Relaxed point defects in As2CuNaLi4 (R3m)

Each is one defect in a periodic cell, named by the atoms that it adds and removes. Nearby atoms may have rearranged, and its site needn't be the most stable one. Unless it was free, the lattice is the bulk crystal's, which may come from another functional.

As in place of one Li atom (As15Cu7Li27Na7, charge -4), loosely relaxed in r2SCAN:
56
Lattice="-2.1622 -6.2418 7.2379 -6.4867 -1.2484 -7.2379 4.3244 -4.9934 -7.2379" pbc="T T T"
Cu -2.113 -6.326 -12.121
Na -2.143 -6.209 -9.209
Li 0.143 -7.368 -8.263
Li -2.14 -3.773 -8.088
Li -4.287 -7.469 -8.018
As -2.103 -8.697 -7.349
As -4.329 -5.017 -7.315
As 0.005 -4.957 -7.349
Li 2.127 -6.286 -6.556
Li -4.363 -9.907 -6.41
Li -2.249 -6.285 -6.426
Li -4.327 -2.516 -6.412
Li -0.281 -7.696 -5.629
Li 2.082 -3.928 -5.563
Li -1.746 -4.033 -5.482
Li -4.609 -7.12 -5.449
Li -6.632 -4.103 -5.427
Li -2.226 -11.031 -5.29
Cu -2.54 -8.518 -4.643
Cu 0.208 -5.412 -4.601
Cu -4.088 -4.628 -4.609
As 2.355 -6.476 -3.992
As -4.52 -10.102 -3.908
As -2.16 -6.143 -3.927
As -4.246 -2.222 -3.857
As 0.073 -3.134 -3.804
As -0.521 -9.537 -3.718
As -5.958 -5.932 -3.626
Li -4.395 -7.692 -2.995
Li 0.066 -7.307 -3.049
Li 2.099 -4.122 -3.018
Li -2.239 -3.575 -3.021
Li -6.225 -3.637 -2.935
Li -2.271 -10.946 -2.795
Na -1.837 -0.912 -2.419
Na -6.528 -9.038 -2.036
Na 2.205 -8.585 -2.003
Na -2.134 -8.263 -1.817
Na -4.002 -5.137 -1.794
Na -0.264 -5.073 -1.655
Li -0.074 -9.865 -1.012
Li -6.344 -6.162 -0.885
Li -0.042 -2.54 -0.895
As -4.405 -7.611 -0.283
As 0.102 -7.47 -0.123
As -2.199 -3.648 -0.143
Li -2.224 -6.279 0.148
Li -2.182 -8.608 0.999
Li -4.234 -5.226 1.123
Li -0.57 -5.336 1.468
Cu -4.396 -7.714 2.159
Cu -0.314 -7.809 2.444
Cu -2.566 -3.927 2.495
As -2.404 -6.42 2.604
Li -1.415 -5.815 4.518
As -2.137 -6.182 7.007

As in place of one Li atom (As15Cu7Li27Na7, charge +1, atomic moments summing to 0.6 μB), loosely relaxed in r2SCAN:
56
Lattice="-2.1622 -6.2418 7.2379 -6.4867 -1.2484 -7.2379 4.3244 -4.9934 -7.2379" pbc="T T T"
Cu -2.196 -6.26 -11.924
Li -2.13 -8.724 -10.203
Li -0.064 -4.925 -10.207
Li -4.359 -5.073 -10.132
Na -2.151 -6.25 -9.122
Li -4.362 -7.449 -8.196
Li -2.161 -3.757 -8.2
Li -0.026 -7.524 -8.13
As -2.163 -8.754 -7.291
As -4.348 -5.022 -7.3
As -0.023 -4.974 -7.301
As 4.316 -4.99 -7.236
Li -4.334 -9.954 -6.358
Li -2.101 -6.245 -6.417
Li 2.14 -6.202 -6.371
Li -4.343 -2.532 -6.407
Li -4.19 -7.332 -5.698
Li -2.135 -3.789 -5.696
Li -2.271 -11.273 -5.561
Li 0.05 -7.544 -5.587
Li -6.448 -3.737 -5.557
Li 2.15 -3.706 -5.473
Cu -2.174 -8.726 -4.757
Cu 0.014 -5.063 -4.719
Cu -4.251 -4.927 -4.698
As -2.181 -6.28 -3.887
As -4.375 -10.022 -3.788
As 2.131 -6.259 -3.806
As -6.384 -6.168 -3.765
As -4.343 -2.486 -3.836
As -0.076 -9.965 -3.712
As -0.054 -2.632 -3.735
Li -2.259 -3.779 -3.151
Li -4.316 -7.515 -3.145
Li 0.008 -7.447 -3.06
Na -6.479 -8.768 -1.969
Na 2.162 -8.646 -1.872
Na -2.18 -8.545 -1.856
Na -2.262 -1.309 -1.913
Na -4.162 -5.11 -1.826
Na -0.244 -5.078 -1.836
Li -6.476 -6.24 -0.887
Li -0.007 -2.519 -0.878
Li -0.038 -9.998 -0.85
As -4.416 -7.564 -0.08
As 0.054 -7.527 -0.075
Li -2.19 -6.258 -0.086
As -2.187 -3.676 -0.031
Li -2.174 -8.691 0.918
Li -0.069 -5.026 0.922
Li -4.328 -5.062 0.951
Cu 0.255 -7.371 2.41
Cu -4.41 -7.516 2.46
As -2.183 -6.359 2.465
Cu -2.039 -3.768 2.531
Li -2.252 -6.162 4.783

As in place of one Li atom (As15Cu7Li27Na7, charge -3, atomic moments summing to 0.6 μB), loosely relaxed in r2SCAN:
56
Lattice="-2.1622 -6.2418 7.2379 -6.4867 -1.2484 -7.2379 4.3244 -4.9934 -7.2379" pbc="T T T"
Cu -2.123 -6.347 -12.059
Li -4.313 -5.304 -10.232
Na -2.092 -6.228 -9.19
Li 0.156 -7.396 -8.256
Li -2.12 -3.779 -8.157
Li -4.279 -7.448 -8.04
As -2.098 -8.715 -7.333
As -4.309 -5.012 -7.297
As 0.02 -4.976 -7.335
Li 2.149 -6.274 -6.518
Li -4.347 -9.896 -6.384
Li -2.26 -6.307 -6.416
Li -4.347 -2.541 -6.413
Li -0.207 -7.616 -5.65
Li 2.158 -3.899 -5.565
Li -4.652 -7.174 -5.483
Li -6.607 -4.084 -5.459
Li -1.853 -4.02 -5.55
Li -2.271 -11.101 -5.355
Cu -2.448 -8.545 -4.7
Cu 0.205 -5.302 -4.661
Cu -4.141 -4.725 -4.611
As -4.41 -10.078 -3.859
As 2.338 -6.407 -3.929
As -2.167 -6.159 -3.922
As 0.126 -3.076 -3.755
As -4.247 -2.295 -3.844
As -0.4 -9.497 -3.675
As -6.089 -6.005 -3.645
Li 0.048 -7.226 -3.076
Li -2.206 -3.651 -3.066
Li -4.33 -7.618 -3.017
Li -6.261 -3.668 -2.947
Li -2.185 -10.988 -2.833
Na -1.865 -0.999 -2.368
Na -6.482 -8.965 -2.05
Na 2.17 -8.527 -1.977
Na -2.122 -8.314 -1.818
Na -4.051 -5.115 -1.795
Na -0.223 -5.04 -1.643
Li -0.044 -9.884 -0.98
Li -6.38 -6.186 -0.9
Li -0.004 -2.521 -0.891
As -4.42 -7.63 -0.29
As 0.093 -7.461 -0.072
As -2.182 -3.664 -0.099
Li -2.278 -6.304 0.128
Li -2.182 -8.665 0.992
Li -4.307 -5.16 1.083
Li -0.632 -5.341 1.419
Cu -4.489 -7.717 2.142
Cu -0.262 -7.761 2.414
Cu -2.527 -3.891 2.474
As -2.511 -6.466 2.621
Li -1.598 -5.828 4.583
As -2.149 -6.178 7.065

Na in place of one As atom (As13Cu7Li28Na8, charge +2), relaxed in r2SCAN:
56
Lattice="-2.1622 -6.2418 7.2379 -6.4867 -1.2484 -7.2379 4.3244 -4.9934 -7.2379" pbc="T T T"
Cu -2.23 -6.24 -11.947
Li -2.172 -8.703 -10.338
Li -4.311 -5.002 -10.306
Li 0.018 -5.008 -10.311
Na -2.149 -6.243 -9.173
Li -4.3 -7.507 -8.111
Li -2.162 -3.766 -8.089
Li 0.007 -7.476 -8.036
As -2.138 -8.715 -7.165
As -4.308 -5.038 -7.209
As -0.026 -4.98 -7.176
Li -2.158 -6.23 -6.544
Li -4.241 -9.984 -6.315
Li 2.103 -6.163 -6.302
Li -4.397 -2.604 -6.327
Li -2.163 -11.486 -5.637
Li -4.413 -7.514 -5.586
Li -6.7 -3.673 -5.572
Li 2.302 -3.573 -5.641
Li 0.097 -7.575 -5.468
Li -2.174 -3.648 -5.548
Cu -4.584 -4.861 -4.759
Cu -2.144 -9.079 -4.736
Cu 0.279 -4.831 -4.72
Na -2.149 -6.244 -3.909
As -4.335 -9.998 -3.758
As -4.346 -2.525 -3.775
As 0.037 -9.971 -3.713
As 2.138 -6.285 -3.742
As -6.478 -6.189 -3.748
As 0.024 -2.486 -3.725
Li -4.543 -7.6 -2.858
Li 0.176 -7.601 -2.785
Li -2.161 -3.509 -2.837
Na -6.556 -8.836 -1.788
Na -2.179 -8.79 -1.816
Na 2.285 -8.762 -1.786
Na 0.049 -4.978 -1.819
Na -4.357 -4.933 -1.839
Na -2.176 -1.153 -1.778
Li 0.033 -9.942 -0.884
Li -6.438 -6.27 -0.875
Li -0.029 -2.513 -0.84
Li -2.16 -6.244 -0.64
As -4.336 -7.506 0.008
As 0.02 -7.494 0.008
As -2.171 -3.73 -0.002
As 0.001 -0.003 0.001
Li -2.153 -8.718 0.941
Li -4.326 -5.033 0.94
Li -0.048 -4.965 0.932
Li -2.169 -6.26 1.848
Cu -4.308 -7.484 2.633
Cu 0.02 -7.453 2.603
Cu -2.159 -3.793 2.658
Li -2.125 -6.26 4.312

Na in place of one As atom (As13Cu7Li28Na8, charge -2, atomic moments summing to 0.8 μB), relaxed in r2SCAN:
56
Lattice="-2.1622 -6.2418 7.2379 -6.4867 -1.2484 -7.2379 4.3244 -4.9934 -7.2379" pbc="T T T"
Cu -2.173 -6.256 -11.876
Li -2.134 -8.767 -10.172
Li -4.374 -5.075 -10.16
Li 0.007 -4.992 -10.242
Na -2.144 -6.272 -9.097
Li -4.307 -7.528 -8.167
Li 0.029 -7.523 -8.161
Li -2.125 -3.789 -8.113
As -2.146 -8.796 -7.353
As -4.328 -5.038 -7.305
As 0.033 -5.004 -7.328
Li -4.282 -9.949 -6.27
Li -2.13 -6.259 -6.331
Li 2.136 -6.135 -6.279
Li -4.41 -2.544 -6.285
Li -4.314 -7.419 -5.635
Li 0.034 -7.43 -5.592
Li -2.195 -11.279 -5.519
Li -2.256 -3.723 -5.531
Li -6.676 -3.72 -5.41
Li 2.216 -3.579 -5.395
Cu -2.124 -8.684 -4.727
Cu -4.471 -4.899 -4.742
Cu 0.013 -4.91 -4.688
As -6.511 -6.211 -3.761
As -4.346 -2.527 -3.752
As -4.387 -10.114 -3.721
As 0.06 -10.075 -3.727
As 2.196 -6.291 -3.736
Na -2.193 -6.169 -3.737
As 0.103 -2.416 -3.739
Li -4.365 -7.61 -3.187
Li -0.002 -7.571 -3.159
Li -2.054 -3.562 -3.029
Na -2.157 -8.736 -1.888
Na 2.152 -8.745 -1.851
Na -0.021 -5.05 -1.858
Na -4.262 -5.032 -1.884
Na -6.434 -8.787 -1.829
Na -2.122 -1.197 -1.824
Li -6.446 -6.256 -0.875
Li 0.006 -9.976 -0.807
Li 0.029 -2.525 -0.825
Li -2.153 -6.268 -0.627
As -8.635 -7.489 0.005
As -2.161 -3.703 0.035
As -4.35 -7.537 0.077
As 0.039 -7.509 0.058
Li -0.047 -4.976 0.947
Li -2.183 -8.786 0.952
Li -4.34 -4.988 0.954
Li -2.202 -6.322 1.927
Cu -4.38 -7.483 2.61
Cu 0.062 -7.392 2.614
Cu -2.217 -3.81 2.606
Li -2.094 -6.239 4.363

Na in place of one As atom (As13Cu7Li28Na8, charge -4), loosely relaxed in r2SCAN:
56
Lattice="-2.1622 -6.2418 7.2379 -6.4867 -1.2484 -7.2379 4.3244 -4.9934 -7.2379" pbc="T T T"
Cu -2.204 -6.417 -11.719
Li -2.208 -8.789 -10.099
Li -0.011 -5.102 -10.038
Na -2.207 -6.266 -8.944
Li -4.427 -7.546 -8.376
Li -0.025 -7.644 -8.221
Li -2.166 -3.806 -7.957
As -2.218 -8.811 -7.451
As -4.451 -5 -7.439
As 0.086 -4.999 -7.298
As -4.312 -12.446 -7.169
Li 2.325 -6.154 -6.239
Li -4.295 -2.534 -6.232
Li -4.302 -9.703 -6.124
Li -4.097 -7.121 -6.077
Li -1.91 -6.111 -6.053
Li 0.295 -7.339 -5.692
Li -1.789 -3.541 -5.372
Li -2.448 -11.155 -5.264
Li -6.386 -3.912 -5.324
Li 2.369 -3.58 -5.338
Cu -1.874 -8.485 -4.965
Cu -3.957 -4.857 -4.865
Cu 0.18 -5.024 -4.657
Li -4.412 -7.717 -3.821
As 0.053 -2.416 -3.774
As -0.012 -10.108 -3.679
As -6.648 -6.262 -3.73
As 2.172 -6.322 -3.739
As -4.43 -2.547 -3.663
As -4.364 -10.277 -3.574
Na -2.121 -6.237 -3.598
Li 0.01 -7.604 -3.264
Li -2.266 -3.645 -2.998
Li 2.054 -3.829 -2.887
Na -2.3 -8.757 -2.066
Na -6.317 -8.731 -1.981
Na -4.4 -5.319 -2.041
Na -0.145 -4.979 -1.852
Na 2.102 -8.82 -1.822
Na -2.12 -1.254 -1.775
Li -0.038 -9.965 -0.826
Li 0.039 -2.443 -0.819
Li -6.505 -6.292 -0.687
Li -2.184 -6.278 -0.555
As 0.058 -7.484 -0.011
As -2.184 -3.682 0.027
As -4.335 -7.53 0.203
Li -2.004 -8.711 0.856
Li -4.446 -4.931 0.934
Li -0.109 -5.037 0.963
Li -2.587 -6.369 2.004
Cu -0.238 -7.233 2.386
Cu -2.169 -3.846 2.58
Cu -4.698 -7.437 2.69
Li -2.149 -6.261 4.383

Na in place of one As atom (As13Cu7Li28Na8, charge +1, atomic moments summing to 0.4 μB), relaxed in r2SCAN:
56
Lattice="-2.1622 -6.2418 7.2379 -6.4867 -1.2484 -7.2379 4.3244 -4.9934 -7.2379" pbc="T T T"
Cu -2.239 -6.227 -11.94
Li -2.164 -8.716 -10.316
Li -4.321 -5.041 -10.29
Li 0.014 -5.001 -10.323
Na -2.122 -6.265 -9.161
Li -4.289 -7.521 -8.117
Li -2.151 -3.786 -8.077
Li 0.015 -7.498 -8.028
As -2.14 -8.757 -7.223
As -4.296 -5.042 -7.216
As -0.021 -4.986 -7.208
Li -2.144 -6.276 -6.492
Li -4.27 -9.982 -6.318
Li 2.081 -6.161 -6.298
Li -4.389 -2.57 -6.318
Li -2.183 -11.379 -5.625
Li -4.375 -7.506 -5.573
Li -6.719 -3.662 -5.555
Li 2.245 -3.586 -5.583
Li -2.175 -3.667 -5.515
Li 0.049 -7.57 -5.421
Cu -4.602 -4.843 -4.781
Cu -2.199 -8.9 -4.694
Cu 0.176 -4.863 -4.682
Na -2.194 -6.186 -3.854
As -4.358 -10.07 -3.769
As -6.464 -6.207 -3.754
As -4.315 -2.545 -3.771
As 0.051 -9.992 -3.733
As 2.136 -6.288 -3.747
As 0.075 -2.442 -3.743
Li -4.469 -7.654 -2.961
Li -2.066 -3.505 -2.879
Li 0.115 -7.595 -2.829
Na -4.33 -4.947 -1.866
Na -6.494 -8.831 -1.806
Na -2.186 -8.792 -1.833
Na 2.254 -8.762 -1.804
Na 0.053 -4.979 -1.817
Na -2.181 -1.162 -1.803
Li 0.023 -9.957 -0.869
Li -6.427 -6.269 -0.897
Li -0.003 -2.505 -0.841
Li -2.145 -6.244 -0.629
As -4.324 -7.507 0.003
As 0.021 -7.497 -0.004
As -2.158 -3.733 0.005
As 0.004 -0.012 -0.005
Li -2.162 -8.726 0.938
Li -4.329 -5.02 0.932
Li -0.038 -4.972 0.939
Li -2.171 -6.266 1.88
Cu -4.335 -7.46 2.613
Cu 0.031 -7.451 2.608
Cu -2.167 -3.793 2.659
Li -2.113 -6.258 4.346

Na in place of one As atom (As13Cu7Li28Na8, charge -1, atomic moments summing to 0.3 μB), relaxed in r2SCAN:
56
Lattice="-2.1622 -6.2418 7.2379 -6.4867 -1.2484 -7.2379 4.3244 -4.9934 -7.2379" pbc="T T T"
Cu -2.293 -6.221 -11.915
Li 0.045 -4.997 -10.255
Li -2.141 -8.755 -10.21
Li -4.327 -5.087 -10.212
Na -2.107 -6.292 -9.133
Li -4.282 -7.538 -8.145
Li 0.059 -7.528 -8.145
Li -2.101 -3.808 -8.075
As -2.143 -8.809 -7.344
As 0.051 -4.994 -7.34
As -4.272 -5.062 -7.224
As -6.46 -1.256 -7.233
Li -2.06 -6.31 -6.393
Li -4.312 -9.957 -6.302
Li 2.1 -6.113 -6.302
Li -4.395 -2.523 -6.264
Li -2.256 -11.248 -5.571
Li -4.34 -7.46 -5.621
Li 0.057 -7.477 -5.567
Li -2.238 -3.691 -5.493
Li -6.754 -3.646 -5.468
Li 2.159 -3.557 -5.446
Cu -4.641 -4.831 -4.8
Cu -2.176 -8.67 -4.722
Cu -0.004 -4.929 -4.669
As -4.349 -10.131 -3.751
As -6.439 -6.223 -3.752
Na -2.288 -6.103 -3.784
As 0.09 -10.024 -3.735
As 2.158 -6.283 -3.748
As -4.262 -2.613 -3.73
As 0.148 -2.425 -3.721
Li -4.372 -7.696 -3.086
Li -0.063 -7.532 -3.146
Li -1.958 -3.546 -2.913
Na -2.154 -8.739 -1.874
Na 2.155 -8.742 -1.854
Na -4.279 -5.027 -1.858
Na -6.426 -8.84 -1.804
Na 0.024 -5.05 -1.835
Na -2.095 -1.186 -1.828
Li -6.439 -6.269 -0.897
Li 0.019 -9.965 -0.829
Li 0.05 -2.531 -0.813
Li -2.162 -6.246 -0.632
As 0.023 -7.495 0.047
As -2.135 -3.697 0.047
As -4.345 -7.543 0.079
Li -4.339 -5.004 0.948
Li -2.195 -8.779 0.951
Li -0.057 -4.978 0.957
Li -2.207 -6.34 1.917
Cu -4.451 -7.435 2.597
Cu 0.053 -7.411 2.628
Cu -2.195 -3.817 2.609
Li -2.055 -6.249 4.37

Na in place of one As atom (As13Cu7Li28Na8, charge -3, atomic moments summing to 0.4 μB), relaxed in r2SCAN:
56
Lattice="-2.1622 -6.2418 7.2379 -6.4867 -1.2484 -7.2379 4.3244 -4.9934 -7.2379" pbc="T T T"
Cu -2.147 -6.238 -11.875
Li -0.015 -5.004 -10.198
Li -2.141 -8.786 -10.102
Na -2.199 -6.253 -9.097
Li -4.34 -7.526 -8.157
Li 0.004 -7.524 -8.22
Li -2.119 -3.779 -8.096
As -2.188 -8.809 -7.419
As 0.069 -5.006 -7.395
As -4.325 -5.037 -7.268
As -4.299 -12.454 -7.235
Li -1.985 -6.299 -6.305
Li 2.241 -6.041 -6.302
Li -4.281 -9.926 -6.226
Li -4.432 -2.52 -6.249
Li -4.221 -7.382 -5.653
Li 0.288 -7.299 -5.693
Li -2.16 -11.215 -5.46
Li -2.344 -3.763 -5.483
Li -6.695 -3.767 -5.325
Li 2.197 -3.528 -5.348
Cu -1.83 -8.556 -4.898
Cu -0.004 -4.926 -4.726
Cu -4.477 -4.944 -4.631
As -6.577 -6.215 -3.752
As -4.464 -10.116 -3.664
As 0.031 -10.128 -3.724
As 2.209 -6.286 -3.746
Na -2.184 -6.179 -3.745
As -4.384 -2.505 -3.729
As 0.062 -2.417 -3.73
Li -0.01 -7.564 -3.35
Li -4.398 -7.576 -3.227
Li -2.122 -3.602 -2.994
Li 2.055 -3.824 -2.902
Na -2.155 -8.736 -2.011
Na 2.091 -8.721 -1.864
Na -0.057 -5.089 -1.883
Na -6.442 -8.784 -1.82
Na -4.295 -5.084 -1.849
Na -2.095 -1.215 -1.827
Li -6.487 -6.251 -0.857
Li -0.008 -9.96 -0.812
Li 0.037 -2.537 -0.793
Li -2.176 -6.285 -0.633
As -2.154 -3.677 0.026
As -4.36 -7.536 0.103
As 0.014 -7.505 0.104
Li -2.227 -8.846 0.931
Li -0.046 -4.999 0.964
Li -4.322 -4.936 0.962
Li -2.216 -6.442 1.925
Cu -4.399 -7.538 2.638
Cu 0.105 -7.358 2.631
Cu -2.23 -3.956 2.583
Li -2.115 -6.219 4.358

Li in place of one As atom (As13Cu7Li29Na7, charge -2, atomic moments summing to 0.8 μB), relaxed in r2SCAN:
56
Lattice="-2.1622 -6.2418 7.2379 -6.4867 -1.2484 -7.2379 4.3244 -4.9934 -7.2379" pbc="T T T"
Cu -2.176 -6.243 -11.872
Li 0.004 -4.981 -10.194
Li -2.146 -8.775 -10.14
Li -4.38 -5.052 -10.14
Na -2.143 -6.271 -9.076
Li -4.325 -7.509 -8.163
Li 0.013 -7.536 -8.142
Li -2.127 -3.778 -8.134
As -2.161 -8.789 -7.315
As -4.334 -5.018 -7.289
As 0.029 -4.997 -7.312
As -6.481 -1.249 -7.23
Li -4.331 -9.968 -6.264
Li 2.143 -6.185 -6.28
Li -4.387 -2.506 -6.287
Li -2.134 -6.229 -6.234
Li -4.289 -7.42 -5.64
Li 0.008 -7.444 -5.576
Li -2.23 -3.732 -5.569
Li -2.195 -11.206 -5.472
Li -6.582 -3.726 -5.386
Li 2.14 -3.669 -5.389
Cu -2.146 -8.575 -4.679
Cu -0.131 -4.986 -4.652
Cu -4.345 -4.938 -4.71
Li -2.19 -6.211 -3.786
As -4.393 -10.097 -3.712
As 0.039 -10.036 -3.728
As 2.195 -6.279 -3.729
As -6.5 -6.224 -3.744
As -4.356 -2.521 -3.746
As 0.072 -2.417 -3.73
Li -4.287 -7.563 -3.224
Li -0.075 -7.482 -3.173
Li -2.092 -3.699 -3.125
Na -6.426 -8.752 -1.852
Na -2.15 -8.701 -1.882
Na -4.252 -5.069 -1.897
Na -0.064 -5.036 -1.865
Na 2.103 -8.727 -1.846
Na -2.142 -1.258 -1.848
Li -6.466 -6.242 -0.857
Li -0.005 -9.993 -0.817
Li 0.026 -2.511 -0.825
Li -2.159 -6.258 -0.671
As -2.166 -3.72 0.047
As -4.347 -7.527 0.065
As 0.014 -7.495 0.059
Li -2.185 -8.761 0.956
Li -4.334 -4.992 0.953
Li -0.029 -4.97 0.953
Li -2.158 -6.286 1.907
Cu -4.347 -7.464 2.597
Cu 0.077 -7.435 2.603
Cu -2.189 -3.771 2.61
Li -2.127 -6.234 4.362

Li in place of one As atom (As13Cu7Li29Na7, charge -4), relaxed in r2SCAN:
56
Lattice="-2.1622 -6.2418 7.2379 -6.4867 -1.2484 -7.2379 4.3244 -4.9934 -7.2379" pbc="T T T"
As -2.175 -6.236 -14.449
Cu -2.14 -6.303 -11.831
Li -0.036 -5.011 -10.088
Li -2.176 -8.811 -10.048
Na -2.222 -6.262 -9.027
Li -4.429 -7.517 -8.307
Li -0.042 -7.637 -8.209
Li -2.161 -3.777 -8.06
As -2.227 -8.822 -7.394
As -4.419 -5.036 -7.388
As 0.055 -5.001 -7.336
Li 2.296 -6.197 -6.25
Li -4.338 -9.917 -6.201
Li -4.347 -2.521 -6.228
Li -2.011 -6.081 -6.12
Li -4.087 -7.305 -5.94
Li 0.2 -7.286 -5.68
Li -1.994 -3.551 -5.454
Li -2.214 -11.13 -5.319
Li 2.191 -3.684 -5.332
Li -6.41 -3.877 -5.25
Cu -1.89 -8.424 -4.874
Cu -3.987 -4.958 -4.782
Cu -0.068 -5.003 -4.614
Li -2.153 -6.232 -3.792
As -0.028 -10.047 -3.691
As -6.652 -6.288 -3.686
As 2.21 -6.291 -3.724
As -4.411 -2.497 -3.681
As -0.018 -2.429 -3.745
As -4.458 -10.15 -3.64
Li -4.285 -7.516 -3.601
Li -0.081 -7.458 -3.273
Li -2.255 -3.83 -3.112
Li 2.002 -3.806 -2.855
Na -2.259 -8.648 -2.043
Na -4.332 -5.279 -1.987
Na -6.411 -8.717 -1.9
Na 2.051 -8.768 -1.848
Na -0.201 -5.027 -1.848
Na -2.186 -1.335 -1.798
Li -0.059 -9.983 -0.837
Li -6.523 -6.274 -0.763
Li 0.008 -2.507 -0.783
Li -2.21 -6.275 -0.673
As 0.015 -7.493 0.067
As -2.188 -3.712 0.083
As -4.371 -7.533 0.175
Li -2.1 -8.722 0.901
Li -0.021 -5.025 0.995
Li -4.362 -4.943 0.965
Li -2.207 -6.284 1.966
Cu 0.102 -7.392 2.539
Cu -2.177 -3.768 2.598
Cu -4.387 -7.413 2.674
Li -2.228 -6.267 4.409

Li in place of one As atom (As13Cu7Li29Na7, charge +1, atomic moments summing to 0.4 μB), relaxed in r2SCAN:
56
Lattice="-2.1622 -6.2418 7.2379 -6.4867 -1.2484 -7.2379 4.3244 -4.9934 -7.2379" pbc="T T T"
Cu -2.244 -6.227 -11.954
Li -2.158 -8.72 -10.314
Li -4.326 -5.029 -10.29
Li 0.021 -4.994 -10.309
Na -2.131 -6.255 -9.155
Li -4.299 -7.512 -8.123
Li -2.148 -3.776 -8.095
Li 0.009 -7.504 -8.042
As -2.148 -8.745 -7.208
As -4.298 -5.03 -7.219
As -0.013 -4.988 -7.212
Li -2.144 -6.259 -6.453
Li -4.307 -9.982 -6.321
Li 2.099 -6.193 -6.31
Li -4.375 -2.542 -6.331
Li -2.196 -11.318 -5.617
Li -4.35 -7.487 -5.579
Li -6.652 -3.687 -5.562
Li 2.182 -3.637 -5.585
Li -2.197 -3.707 -5.533
Li 0.03 -7.551 -5.441
Cu -4.518 -4.887 -4.755
Cu -2.203 -8.802 -4.673
Cu 0.068 -4.925 -4.67
Li -2.168 -6.225 -3.925
As -4.35 -10.052 -3.768
As 2.134 -6.282 -3.755
As -6.455 -6.204 -3.761
As -4.324 -2.543 -3.776
As 0.051 -9.981 -3.74
As 0.062 -2.449 -3.745
Li -4.395 -7.608 -3.015
Li -2.073 -3.601 -2.963
Li 0.068 -7.559 -2.888
Na -4.286 -4.963 -1.878
Na -6.475 -8.797 -1.843
Na -2.168 -8.775 -1.837
Na 2.244 -8.756 -1.817
Na 0.023 -4.985 -1.84
Na -2.174 -1.219 -1.82
Li 0.028 -9.972 -0.884
Li -6.428 -6.254 -0.901
Li 0.009 -2.501 -0.862
Li -2.146 -6.249 -0.657
As -4.321 -7.498 -0.003
As 0.009 -7.499 -0.015
As -2.153 -3.744 -0.008
As 0.005 -0.011 -0.015
Li -2.181 -8.725 0.936
Li -4.324 -5.01 0.925
Li -0.031 -4.982 0.929
Li -2.174 -6.263 1.86
Cu -4.35 -7.464 2.589
Cu 0.034 -7.468 2.577
Cu -2.161 -3.777 2.638
Li -2.118 -6.258 4.338

Li in place of one As atom (As13Cu7Li29Na7, charge -1, atomic moments summing to 0.4 μB), relaxed in r2SCAN:
56
Lattice="-2.1622 -6.2418 7.2379 -6.4867 -1.2484 -7.2379 4.3244 -4.9934 -7.2379" pbc="T T T"
Cu -2.232 -6.222 -11.9
Li -2.15 -8.757 -10.174
Li -4.35 -5.054 -10.199
Li 0.028 -4.982 -10.217
Na -2.134 -6.269 -9.095
Li -4.303 -7.516 -8.139
Li 0.029 -7.53 -8.131
Li -2.117 -3.784 -8.095
As -2.155 -8.79 -7.311
As 0.034 -4.99 -7.317
As -4.281 -5.042 -7.21
Li -4.343 -9.972 -6.29
Li -2.072 -6.29 -6.305
Li 2.111 -6.166 -6.304
Li -4.386 -2.5 -6.277
Li -4.311 -7.455 -5.606
Li 0.032 -7.477 -5.557
Li -2.214 -11.197 -5.526
Li -2.239 -3.743 -5.527
Li -6.688 -3.669 -5.437
Li 2.113 -3.668 -5.446
Cu -2.164 -8.571 -4.675
Cu -4.552 -4.869 -4.747
Cu -0.127 -5.01 -4.635
Li -2.201 -6.202 -3.818
As -4.376 -10.103 -3.737
As 0.063 -10.004 -3.734
As 2.164 -6.27 -3.742
As -6.456 -6.222 -3.749
As -4.312 -2.571 -3.74
As 0.1 -2.416 -3.711
Li -4.304 -7.619 -3.126
Li -0.076 -7.491 -3.15
Li -2.019 -3.665 -3.018
Na -2.162 -8.72 -1.867
Na -4.264 -5.034 -1.89
Na -6.431 -8.783 -1.823
Na 2.137 -8.721 -1.835
Na -0.018 -5.024 -1.842
Na -2.118 -1.243 -1.834
Li -6.45 -6.248 -0.876
Li 0.004 -9.978 -0.843
Li 0.042 -2.511 -0.81
Li -2.178 -6.233 -0.667
As -8.64 -7.489 0.007
As 0.001 -7.483 0.019
As -2.149 -3.71 0.043
As -4.337 -7.526 0.06
Li -4.327 -4.997 0.94
Li -2.198 -8.758 0.958
Li -0.036 -4.971 0.953
Li -2.163 -6.298 1.903
Cu -4.376 -7.453 2.594
Cu 0.061 -7.461 2.605
Cu -2.192 -3.788 2.624
Li -2.097 -6.238 4.375

Li in place of one As atom (As13Cu7Li29Na7, charge -3, atomic moments summing to 0.4 μB), relaxed in r2SCAN:
56
Lattice="-2.1622 -6.2418 7.2379 -6.4867 -1.2484 -7.2379 4.3244 -4.9934 -7.2379" pbc="T T T"
Cu -2.132 -6.257 -11.852
Li -2.157 -8.779 -10.101
Li -0.043 -4.965 -10.145
Na -2.215 -6.228 -9.048
Li -4.373 -7.515 -8.248
Li -0.043 -7.548 -8.19
Li -2.167 -3.76 -8.064
As -2.201 -8.79 -7.359
As -4.391 -5.019 -7.328
As 0.023 -4.988 -7.319
As 4.314 -4.99 -7.225
Li -4.345 -9.96 -6.25
Li 2.228 -6.194 -6.274
Li -4.327 -2.528 -6.255
Li -2.051 -6.169 -6.14
Li -4.156 -7.381 -5.797
Li 0.144 -7.384 -5.642
Li -2.011 -3.678 -5.452
Li -2.197 -11.175 -5.375
Li 2.165 -3.716 -5.35
Li -6.448 -3.8 -5.326
Cu -1.943 -8.494 -4.783
Cu -4.091 -4.974 -4.686
Cu -0.041 -5.091 -4.607
Li -2.153 -6.231 -3.788
As -4.471 -10.087 -3.692
As -0.016 -10.068 -3.716
As -6.626 -6.261 -3.719
As 2.225 -6.288 -3.734
As -4.398 -2.453 -3.714
As -0.004 -2.438 -3.741
Li -4.326 -7.48 -3.446
Li -0.043 -7.49 -3.24
Li -2.239 -3.771 -3.072
Li 2.031 -3.789 -2.872
Na -2.227 -8.658 -1.992
Na 2.092 -8.767 -1.861
Na -6.42 -8.719 -1.891
Na -4.334 -5.15 -1.921
Na -0.131 -5.035 -1.856
Na -2.176 -1.287 -1.828
Li -0.05 -9.981 -0.839
Li -6.512 -6.261 -0.795
Li 0.011 -2.504 -0.817
Li -2.194 -6.255 -0.651
As 0.01 -7.492 0.029
As -2.206 -3.717 0.031
As -4.347 -7.517 0.099
Li -2.12 -8.728 0.918
Li -4.362 -4.967 0.959
Li -0.028 -5.003 0.975
Li -2.207 -6.287 1.964
Cu -4.358 -7.47 2.641
Cu 0.079 -7.426 2.553
Cu -2.158 -3.78 2.594
Li -2.201 -6.263 4.39
